Relaxed point defects in LaMgSn (Pnma)

Each is one defect in a periodic cell, named by the atoms that it adds and removes. Nearby atoms may have rearranged, and its site needn't be the most stable one. Unless it was free, the lattice is the bulk crystal's, which may come from another functional.

One interstitial H atom (HLa8Mg8Sn8, net moment 5 μB), relaxed in r2SCAN with the lattice free:
25
Lattice="8.0033 4.6702 0.0162 -8.0033 4.6702 -0.0162 0.0195 -4.6702 9.1139" pbc="T T T"
Mg 1.284 1.174 0.599
Mg 1.266 5.844 0.583
H 3.339 5.844 0.641
Sn -1.657 1.174 1.04
Sn -1.812 5.844 1.048
La -4.156 3.4 1.569
La 3.848 3.618 1.586
La -0.128 -1.179 2.919
La -0.128 3.527 2.919
Sn 2.243 1.174 3.476
Sn 2.222 5.844 3.575
Mg 5.211 1.174 3.938
Mg -2.757 1.174 3.953
Mg -5.22 3.538 5.139
Mg 2.783 3.48 5.155
Sn -2.235 -1.166 5.597
Sn -2.235 3.514 5.597
La 0.128 1.174 6.169
La 0.12 5.844 6.182
La -3.869 1.174 7.466
La 4.134 1.174 7.546
Sn 1.746 -1.174 8.025
Sn 1.746 3.522 8.025
Mg -1.231 -1.147 8.501
Mg -1.231 3.495 8.501
